Relaxed structures: P4/nmm Ba2OTe(001) on P-43m Cu3TaSe4(100)

5 cells of Ba2OTe(001) on 4 of Cu3TaSe4(100), with [2-10] along [001]; the film is strained by −0.3% and −0.3% in the plane and +0.3% along its normal. The learned potential PET-MAD placed the film on the substrate, for up to three pairs of terminations. DFT then relaxed up to 6 Å on each side of the interface, with the rest of the substrate held and the rest of the film rigid, and the same atoms of each slab alone.

The interface (40 Ba, 48 Cu, 20 O, 64 Se, 16 Ta and 20 Te atoms), relaxed in r2SCAN+rVV10:
208
Lattice="0 11.2388 0 -11.2388 0 0 0 0 53.76" pbc="T T F"
Cu -8.438 2.812 6.646
Cu -2.819 8.431 6.646
Se -4.233 1.387 7.734
Se -1.388 4.231 7.738
Se -9.852 7.006 7.734
Se -7.008 9.85 7.738
Se -9.867 1.375 7.775
Se -6.999 4.24 7.773
Se -4.248 6.995 7.775
Se -1.38 9.859 7.773
Ta -2.812 2.809 9.071
Ta -8.432 8.429 9.071
Cu -2.877 0.002 9.169
Cu -5.619 2.743 9.169
Ta -8.433 2.81 9.221
Cu -0.004 2.867 9.172
Cu -8.496 5.622 9.169
Cu -2.756 5.614 9.168
Ta -2.814 8.429 9.221
Cu 0 8.363 9.169
Cu -5.624 8.486 9.172
Cu -8.375 11.233 9.168
Se -1.417 1.409 10.531
Se -4.212 4.203 10.533
Se -7.036 7.028 10.531
Se -9.831 9.823 10.533
Se -7.019 1.39 10.607
Se -9.849 4.224 10.61
Se -1.399 7.009 10.607
Se -4.23 9.843 10.61
Cu -8.429 2.81 11.968
Cu -2.81 2.81 11.968
Cu -8.429 8.429 11.968
Cu -2.81 8.429 11.968
Se -9.842 1.397 13.366
Se -4.222 1.397 13.366
Se -7.017 4.222 13.366
Se -1.397 4.222 13.366
Se -9.842 7.017 13.366
Se -4.222 7.017 13.366
Se -7.017 9.842 13.366
Se -1.397 9.842 13.366
Cu -8.429 0 14.778
Cu -2.81 0 14.778
Ta -8.429 2.81 14.778
Cu -5.619 2.81 14.778
Ta -2.81 2.81 14.778
Cu 0 2.81 14.778
Cu -8.429 5.619 14.778
Cu -2.81 5.619 14.778
Ta -8.429 8.429 14.778
Cu -5.619 8.429 14.778
Ta -2.81 8.429 14.778
Cu 0 8.429 14.778
Se -7.017 1.397 16.191
Se -1.397 1.397 16.191
Se -9.842 4.222 16.191
Se -4.222 4.222 16.191
Se -7.017 7.017 16.191
Se -1.397 7.017 16.191
Se -9.842 9.842 16.191
Se -4.222 9.842 16.191
Cu -8.429 2.81 17.588
Cu -2.81 2.81 17.588
Cu -8.429 8.429 17.588
Cu -2.81 8.429 17.588
Se -9.842 1.397 18.985
Se -4.222 1.397 18.985
Se -7.017 4.222 18.985
Se -1.397 4.222 18.985
Se -9.842 7.017 18.985
Se -4.222 7.017 18.985
Se -7.017 9.842 18.985
Se -1.397 9.842 18.985
Cu -8.429 0 20.397
Cu -2.81 0 20.397
Ta -8.429 2.81 20.397
Cu -5.619 2.81 20.397
Ta -2.81 2.81 20.397
Cu 0 2.81 20.397
Cu -8.429 5.619 20.397
Cu -2.81 5.619 20.397
Ta -8.429 8.429 20.397
Cu -5.619 8.429 20.397
Ta -2.81 8.429 20.397
Cu 0 8.429 20.397
Se -7.017 1.397 21.81
Se -1.397 1.397 21.81
Se -9.842 4.222 21.81
Se -4.222 4.222 21.81
Se -7.017 7.017 21.81
Se -1.397 7.017 21.81
Se -9.842 9.842 21.81
Se -4.222 9.842 21.81
Cu -8.366 2.883 23.216
Cu -2.769 2.855 23.186
Cu -8.46 8.39 23.186
Cu -2.87 8.361 23.215
Se -4.166 1.398 24.52
Se -7.064 9.848 24.522
Se -9.831 1.512 24.574
Se -6.944 4.261 24.643
Se -1.405 4.282 24.602
Se -9.82 6.96 24.603
Se -4.291 6.988 24.647
Se -1.405 9.738 24.567
Cu -8.464 0.034 25.894
Cu -2.766 11.216 25.896
Cu -5.584 2.719 25.963
Ta -8.381 2.846 26.042
Ta -2.756 2.774 25.968
Cu -11.183 2.947 26
Cu -0.048 8.3 25.984
Ta -2.847 8.4 26.041
Ta -8.48 8.479 25.969
Cu -5.648 8.53 25.975
Cu -2.853 5.582 26.056
Cu -8.374 5.667 26.066
Se -6.999 1.31 27.323
Se -1.303 1.338 27.31
Se -9.945 9.919 27.295
Se -4.222 9.934 27.329
Se -1.478 6.998 27.447
Se -4.197 4.022 27.508
Se -9.742 4.246 27.459
Se -7.047 7.241 27.527
Cu -3.162 2.095 28.617
Cu -8.105 9.157 28.622
Ba -0.069 0.022 30.512
Ba -6.857 2.384 30.534
Ba -4.533 8.91 30.54
Ba -2.266 4.687 30.557
Ba -9.121 6.609 30.551
Te -3.477 1.211 30.924
Te -7.895 10.078 30.928
Te -5.692 5.644 31.031
Te -10.245 3.338 31.078
Te -1.145 7.956 31.079
O -0.069 0.025 32.934
O -6.829 2.232 32.956
O -2.329 4.547 32.967
O -9.057 6.746 32.961
O -4.556 9.06 32.961
Ba -5.693 0.027 33.899
Ba -9.091 1.161 33.888
Ba -1.197 2.292 33.864
Ba -4.578 3.423 33.862
Ba -7.945 4.507 33.892
Ba -0.077 5.645 33.901
Ba -3.447 6.786 33.897
Ba -6.811 7.87 33.863
Ba -10.191 8.996 33.865
Ba -2.293 10.132 33.886
O -3.448 1.15 34.785
O -10.191 3.398 34.785
O -5.696 5.646 34.785
O -1.2 7.894 34.785
O -7.944 10.141 34.785
Te -0.074 0.026 36.874
Te -6.818 2.274 36.874
Te -2.322 4.521 36.874
Te -9.066 6.769 36.874
Te -4.57 9.017 36.874
Ba -3.447 1.15 37.228
Ba -10.191 3.398 37.228
Ba -5.695 5.646 37.228
Ba -1.199 7.893 37.228
Ba -7.943 10.141 37.228
Ba -0.077 0.026 40.553
Ba -6.82 2.274 40.553
Ba -2.325 4.522 40.553
Ba -9.068 6.77 40.553
Ba -4.573 9.017 40.553
Te -3.448 1.15 40.908
Te -10.191 3.398 40.908
Te -5.696 5.646 40.908
Te -1.2 7.893 40.908
Te -7.943 10.141 40.908
O -0.076 0.026 42.997
O -6.819 2.274 42.997
O -2.323 4.521 42.997
O -9.067 6.769 42.997
O -4.571 9.017 42.997
Ba -5.699 0.026 43.875
Ba -9.074 1.15 43.879
Ba -1.204 2.274 43.875
Ba -4.579 3.398 43.879
Ba -7.947 4.522 43.875
Ba -0.083 5.645 43.879
Ba -3.452 6.77 43.875
Ba -6.827 7.893 43.879
Ba -10.195 9.017 43.875
Ba -2.331 10.141 43.879
O -3.442 1.156 44.784
O -10.186 3.403 44.784
O -5.69 5.651 44.784
O -1.195 7.899 44.784
O -7.938 10.147 44.784
Te -0.067 0.031 46.845
Te -6.811 2.279 46.845
Te -2.315 4.527 46.845
Te -9.058 6.774 46.845
Te -4.563 9.022 46.845
Ba -3.441 1.155 47.166
Ba -10.184 3.403 47.166
Ba -5.689 5.651 47.166
Ba -1.193 7.898 47.166
Ba -7.936 10.146 47.166

The strained slab of P4/nmm Ba2OTe(001) alone (40 Ba, 20 O and 20 Te atoms), relaxed in r2SCAN+rVV10:
80
Lattice="0 11.2388 0 -11.2388 0 0 0 0 30.24" pbc="T T F"
Ba -0.076 0.031 6.845
Ba -6.819 2.284 6.846
Ba -2.328 4.529 6.842
Ba -9.07 6.776 6.843
Ba -4.572 9.026 6.845
Te -3.448 1.156 7.166
Te -10.192 3.405 7.167
Te -5.697 5.653 7.165
Te -1.199 7.9 7.165
Te -7.943 10.148 7.168
O -0.079 0.036 9.228
O -6.82 2.284 9.229
O -2.328 4.531 9.226
O -9.071 6.779 9.228
O -4.571 9.025 9.229
Ba -5.698 0.032 10.136
Ba -9.068 1.156 10.133
Ba -1.204 2.279 10.133
Ba -4.576 3.405 10.134
Ba -7.953 4.529 10.135
Ba -0.083 5.654 10.131
Ba -3.454 6.776 10.134
Ba -6.824 7.901 10.133
Ba -10.198 9.022 10.136
Ba -2.325 10.15 10.135
O -3.455 1.154 11.017
O -10.198 3.401 11.017
O -5.703 5.649 11.017
O -1.207 7.897 11.017
O -7.95 10.145 11.017
Te -0.081 0.029 13.106
Te -6.825 2.277 13.106
Te -2.329 4.525 13.106
Te -9.072 6.772 13.106
Te -4.577 9.02 13.106
Ba -3.454 1.153 13.46
Ba -10.197 3.401 13.46
Ba -5.702 5.649 13.46
Ba -1.206 7.897 13.46
Ba -7.95 10.144 13.46
Ba -0.084 0.03 16.785
Ba -6.827 2.277 16.785
Ba -2.332 4.525 16.785
Ba -9.075 6.773 16.785
Ba -4.58 9.021 16.785
Te -3.455 1.153 17.14
Te -10.198 3.401 17.14
Te -5.702 5.649 17.14
Te -1.207 7.896 17.14
Te -7.95 10.144 17.14
O -0.083 0.029 19.229
O -6.826 2.277 19.229
O -2.33 4.525 19.229
O -9.073 6.773 19.229
O -4.578 9.02 19.229
Ba -5.706 0.03 20.107
Ba -9.081 1.153 20.111
Ba -1.211 2.277 20.107
Ba -4.586 3.401 20.111
Ba -7.954 4.525 20.107
Ba -0.09 5.649 20.111
Ba -3.459 6.773 20.107
Ba -6.833 7.896 20.111
Ba -10.202 9.021 20.107
Ba -2.338 10.144 20.111
O -3.449 1.159 21.016
O -10.193 3.407 21.016
O -5.697 5.655 21.016
O -1.202 7.902 21.016
O -7.945 10.15 21.016
Te -0.074 0.034 23.077
Te -6.817 2.282 23.077
Te -2.322 4.53 23.077
Te -9.065 6.778 23.077
Te -4.57 9.025 23.077
Ba -3.448 1.158 23.398
Ba -10.191 3.406 23.398
Ba -5.696 5.654 23.398
Ba -1.2 7.902 23.398
Ba -7.943 10.149 23.398
